Relaxed surfaces of PC4Si4B (R3m)

Miller indices refer to the conventional cell with roughly a = 3.1 Å, c = 38.1 Å. A slab's termination, or an adsorbate's site, needn't be the most stable one. Unless it was free, the lattice is the bulk crystal's, which may come from another functional.

A (0001) slab (1 B, 4 C, 1 P and 4 Si atoms), relaxed in r2SCAN with the first 3 atoms held:
10
Lattice="3.1032 0 0 -1.5516 2.6874 0 0 0 24.5682" pbc="T T F"
C 0 1.792 11.88
Si 0 0 12.517
C 0 0 14.391
C 0 0 7.043
Si 1.552 0.896 7.402
C 1.552 0.896 9.394
Si 0 1.792 9.975
Si 1.552 0.896 15.002
B 1.552 0.896 17.077
P 0 1.792 17.534

A (11-20) slab (7 B, 28 C, 7 P and 28 Si atoms), relaxed in r2SCAN:
70
Lattice="5.3749 0 0 1.7916 12.7139 0 0 0 23.0296" pbc="T T F"
P 5.308 0.071 6.564
C 5.325 1.836 6.888
C 3.542 4.372 6.917
C 1.739 6.845 6.917
C 5.298 9.341 6.891
Si 3.771 2.634 7.088
Si 1.949 5.106 7.146
Si 5.528 7.601 7.149
Si 3.7 10.049 7.144
B 3.311 11.978 7.065
Si 0.876 2.45 8.338
B 6.314 12.022 8.305
P 4.507 12.705 8.342
C 2.666 1.82 8.366
C 0.867 4.319 8.422
Si 4.474 4.974 8.386
C 4.448 6.838 8.435
Si 2.671 7.461 8.396
C 2.633 9.319 8.434
Si 6.246 10.011 8.366
B 3.606 12.028 9.941
P 1.804 12.677 9.916
C 5.39 1.819 9.95
Si 3.595 2.458 9.962
C 3.587 4.331 9.971
Si 1.792 4.959 9.986
C 1.79 6.838 9.979
Si 5.38 7.483 9.994
C 5.376 9.361 9.967
Si 3.589 9.993 9.99
C 2.69 1.814 11.515
Si 0.891 2.435 11.515
C 0.885 4.312 11.515
Si 4.473 4.952 11.515
C 4.469 6.834 11.515
Si 2.68 7.467 11.515
C 2.676 9.347 11.515
Si 6.265 10.004 11.515
B 6.299 12.032 11.515
P 4.503 12.672 11.515
Si 1.792 4.959 13.044
Si 5.38 7.483 13.036
Si 3.589 9.993 13.04
C 5.39 1.819 13.079
Si 3.595 2.458 13.067
C 3.587 4.331 13.059
C 1.79 6.838 13.05
C 5.376 9.361 13.063
B 3.606 12.028 13.089
P 1.804 12.677 13.114
C 0.867 4.319 14.607
Si 4.474 4.974 14.643
C 4.448 6.838 14.594
Si 2.671 7.461 14.634
C 2.633 9.319 14.596
C 2.666 1.82 14.663
Si 0.876 2.45 14.691
Si 6.246 10.011 14.663
B 6.314 12.022 14.724
P 4.507 12.705 14.688
Si 3.771 2.634 15.941
Si 1.949 5.106 15.884
Si 5.528 7.601 15.881
Si 3.7 10.049 15.885
B 3.311 11.978 15.965
C 5.325 1.836 16.142
C 3.542 4.372 16.113
C 1.739 6.845 16.112
C 5.298 9.341 16.139
P 5.308 0.071 16.466

A (01-15) slab (5 B, 20 C, 5 P and 20 Si atoms), relaxed in r2SCAN with the first 20 atoms held:
50
Lattice="3.1032 0 0 1.5516 13.4799 0 0 0 24.5356" pbc="T T F"
C 1.552 0.825 10.048
C 3.103 3.492 10.037
C 1.552 6.157 10.026
B 3.103 8.98 10.071
C 1.552 11.641 10.059
Si 1.552 0.831 11.949
Si 3.103 3.497 11.939
Si 1.552 6.167 11.93
P 3.103 8.988 11.974
Si 1.552 11.644 11.96
C 1.552 2.599 12.572
C 3.103 5.264 12.561
B 1.552 8.087 12.606
C 3.103 10.748 12.594
C 1.552 13.412 12.582
Si 1.552 2.604 14.474
Si 3.103 5.274 14.464
P 1.552 8.095 14.509
Si 3.103 10.751 14.494
Si 1.552 13.418 14.484
Si 3.103 5.311 6.716
P 3.103 10.823 6.662
Si 1.552 13.389 6.975
Si 1.552 8.042 7.217
Si 1.552 2.65 7.278
B 1.552 9.976 7.448
C 3.103 1.713 7.475
C 1.552 4.426 7.453
C 3.103 7.077 7.461
C 3.103 12.536 7.508
Si 1.552 4.373 9.403
Si 3.103 7.065 9.446
P 1.552 9.891 9.406
Si 3.103 12.53 9.415
Si 3.103 1.722 9.461
C 1.552 4.381 15.039
C 3.103 1.717 15.064
B 3.103 7.164 15.142
C 1.552 9.853 15.091
C 3.103 12.525 15.053
Si 1.552 4.378 16.994
Si 3.103 12.555 17.037
Si 3.103 1.743 17.084
Si 1.552 9.89 17.099
P 3.103 7.354 17.229
C 1.551 0.855 17.425
C 3.103 3.532 17.425
B 1.552 6.336 17.368
C 1.552 11.677 17.409
C 3.103 9.034 17.561

A (0 1 -1 20) slab (7 B, 28 C, 7 P and 28 Si atoms), relaxed in r2SCAN with the first 30 atoms held:
70
Lattice="3.1032 0 0 0 21.9691 0 0 0 23.1652" pbc="T T F"
C 0 1.038 9.971
Si 1.552 2.14 9.975
Si 1.552 10.98 10.049
C 0 14.256 10.022
Si 1.552 15.356 10.024
C 0 18.632 9.997
Si 1.552 19.732 9.998
B 0 5.51 10.081
P 1.552 6.611 10.084
C 0 9.882 10.05
C 1.552 20.816 11.526
Si 0 21.917 11.531
B 1.552 3.318 11.636
P 0 4.419 11.639
C 1.552 7.691 11.606
Si 0 8.788 11.605
C 1.552 12.065 11.578
Si 0 13.164 11.579
C 1.552 16.441 11.552
Si 0 17.54 11.554
C 0 9.873 13.133
Si 1.552 10.973 13.135
C 0 14.249 13.108
Si 1.552 15.348 13.109
C 0 18.624 13.081
Si 1.552 19.726 13.086
B 0 1.127 13.191
P 1.552 2.228 13.195
C 0 5.499 13.161
Si 1.552 6.597 13.16
P 1.552 11.222 6.756
C 0 1.067 6.916
C 0 5.472 6.94
C 0 18.663 6.942
C 0 14.325 6.992
Si 1.552 1.901 7.14
Si 1.552 6.312 7.118
Si 1.552 15.161 7.192
Si 1.552 19.508 7.161
B 0 10.244 7.256
C 1.552 3.253 8.397
Si 0 4.311 8.389
Si 0 13.206 8.438
Si 0 17.555 8.421
C 1.552 20.849 8.425
Si 0 21.917 8.394
B 1.552 7.768 8.48
P 0 8.84 8.516
C 1.552 12.108 8.505
C 1.552 16.488 8.466
Si 0 17.554 14.646
C 1.552 3.383 14.733
C 1.552 7.738 14.692
Si 0 8.806 14.738
C 1.552 12.101 14.674
Si 0 13.171 14.702
C 1.552 16.471 14.664
P 0 0.006 14.813
Si 0 4.44 14.77
B 1.552 20.859 14.806
Si 1.552 15.123 15.918
Si 1.552 2.039 16.016
Si 1.552 6.412 15.989
Si 1.552 10.774 15.964
B 0 18.933 16.063
C 0 1.218 16.167
C 0 5.582 16.218
C 0 9.937 16.193
C 0 14.294 16.168
P 1.552 19.859 16.592
